Relaxed point defects in AlCuS2 (Pna21)

Each is one defect in a periodic cell, named by the atoms that it adds and removes. Nearby atoms may have rearranged, and its site needn't be the most stable one. Unless it was free, the lattice is the bulk crystal's, which may come from another functional.

Be in place of one Al atom (Al39BeCu40S80, charge -1), relaxed in r2SCAN+rVV10:
160
Lattice="0 14.8433 0 6.3971 7.4217 -12.2755 -12.7943 7.4217 -6.1378" pbc="T T T"
S -5.914 15.767 -16.281
S -2.718 17.627 -16.159
S -5.915 23.186 -16.159
S -2.716 25.057 -16.16
S -2.642 13.914 -16.1
S -5.844 19.483 -16.103
S -2.641 21.329 -16.097
S -5.845 26.912 -16.102
Al -3.716 12.073 -15.369
Al -0.517 13.91 -15.358
Al -6.875 13.967 -15.41
Al -3.713 19.474 -15.369
Al -6.898 21.325 -15.36
Al -0.508 21.332 -15.354
Cu -3.841 15.776 -15.332
Cu -6.945 17.574 -15.335
Cu -0.583 17.63 -15.314
Cu -3.776 23.194 -15.309
Cu -0.576 25.048 -15.31
Cu -6.974 25.052 -15.31
S 2.741 12.028 -13.082
S -3.682 12.054 -13.095
S -6.88 13.93 -13.121
S -0.476 13.919 -13.088
S -3.682 19.476 -13.095
S 2.726 19.482 -13.087
S -6.883 21.344 -13.089
S -0.479 21.35 -13.087
S -0.554 10.199 -13.028
S -3.758 15.778 -13.044
S 2.648 15.779 -13.024
S -6.955 17.62 -13.044
S -0.556 17.623 -13.031
S -3.76 23.201 -13.026
S 2.651 23.197 -13.023
S -6.961 25.043 -13.028
Al -2.689 10.205 -12.29
Al 3.792 10.175 -12.296
Cu -5.827 12.073 -12.251
Al -5.892 15.772 -12.304
Al 0.512 15.776 -12.291
Al -9.082 17.628 -12.288
Al -2.694 17.62 -12.297
Al 3.718 17.631 -12.287
Cu 3.829 21.337 -12.256
Al -5.896 23.197 -12.285
Al 0.528 23.201 -12.287
Al -9.094 25.047 -12.277
Cu 0.596 12.058 -12.245
Cu -9.01 13.919 -12.247
Cu -2.622 13.919 -12.246
Cu 3.78 13.908 -12.243
Cu -5.823 19.478 -12.244
Cu 0.585 19.485 -12.243
Cu -9.023 21.339 -12.237
Cu -2.621 21.337 -12.242
S 3.759 6.485 -9.968
S 0.482 8.346 -10.017
S -9.121 10.205 -10.015
S -2.718 10.213 -10.021
S 3.688 10.208 -10.021
S -5.845 12.067 -9.965
S 0.557 12.068 -9.963
S -9.044 13.903 -9.963
S -2.641 13.907 -9.962
S 3.758 13.907 -9.96
S -5.92 15.765 -10.03
S 0.48 15.766 -10.024
S -9.12 17.638 -10.021
S -2.72 17.633 -10.026
S 3.679 17.628 -10.019
S -5.845 19.493 -9.96
S 0.56 19.489 -9.959
S -9.046 21.341 -9.957
S -2.642 21.33 -9.96
S -5.918 23.186 -10.018
Cu -3.778 8.35 -9.167
Cu 2.63 8.345 -9.175
Cu -6.984 10.206 -9.166
Cu -0.578 10.208 -9.166
Al -10.112 12.056 -9.204
Al -3.714 12.064 -9.217
Al 2.697 12.053 -9.226
Al -6.912 13.914 -9.223
Al -0.506 13.912 -9.214
Cu -10.172 15.77 -9.169
Cu -3.782 15.771 -9.172
Cu 2.619 15.767 -9.17
Cu -6.981 17.627 -9.175
Cu -0.582 17.629 -9.172
Al -10.113 19.494 -9.209
Al -3.712 19.485 -9.218
Al 2.703 19.494 -9.22
Al -6.919 21.338 -9.209
Al -0.505 21.335 -9.217
Cu -10.176 23.198 -9.109
S 2.714 4.635 -6.952
S -3.691 12.054 -6.95
S 2.713 12.053 -6.956
S -6.878 13.922 -6.955
S -3.683 19.475 -6.953
S -0.486 6.504 -6.95
S -3.768 8.36 -6.886
S 2.641 8.36 -6.891
S -6.993 10.19 -6.885
S -0.562 10.201 -6.885
S -10.083 12.056 -6.947
S -0.486 13.921 -6.95
S -10.152 15.78 -6.887
S -3.756 15.779 -6.891
S 2.638 15.781 -6.892
S -6.953 17.618 -6.893
S -0.559 17.617 -6.892
S -10.075 19.484 -6.948
S -6.899 21.343 -6.943
S -10.28 8.356 -6.849
Al -9.158 10.148 -6.16
Al -12.289 15.777 -6.151
Al -9.091 17.633 -6.152
Cu 0.575 4.639 -6.1
Cu -2.627 6.497 -6.101
Cu -9.061 6.558 -6.117
Be -12.292 8.35 -6.15
Al -5.911 8.358 -6.149
Al 0.51 8.355 -6.143
Al -2.697 10.203 -6.141
Cu -12.247 12.004 -6.121
Cu -5.838 12.045 -6.106
Cu 0.577 12.064 -6.089
Cu -9.019 13.913 -6.104
Cu -2.623 13.914 -6.093
Al -5.889 15.773 -6.147
Al 0.507 15.77 -6.13
Al -2.687 17.624 -6.139
Cu -12.234 19.543 -6.117
Cu -5.825 19.486 -6.102
S -5.913 8.341 -3.881
S 0.48 8.345 -3.878
S -2.712 10.212 -3.876
S -5.908 15.762 -3.881
S 0.489 15.773 -3.883
S -2.702 17.632 -3.877
S -5.833 4.644 -3.819
S 0.551 4.638 -3.82
S -2.639 6.483 -3.819
S -5.833 12.068 -3.822
S 0.55 12.09 -3.809
S -2.618 13.908 -3.814
Al -3.699 4.634 -3.067
Al -0.504 6.485 -3.072
Al -3.696 12.075 -3.076
Cu -0.572 2.775 -2.974
Cu -3.773 8.348 -3.029
Cu -0.569 10.216 -3.026
Al -0.491 13.946 -2.997
Cu -3.764 15.767 -3.025
S -0.474 6.493 -0.809
S -0.428 14.027 -0.766
S -0.492 2.672 -0.714
S -0.546 10.213 -0.747
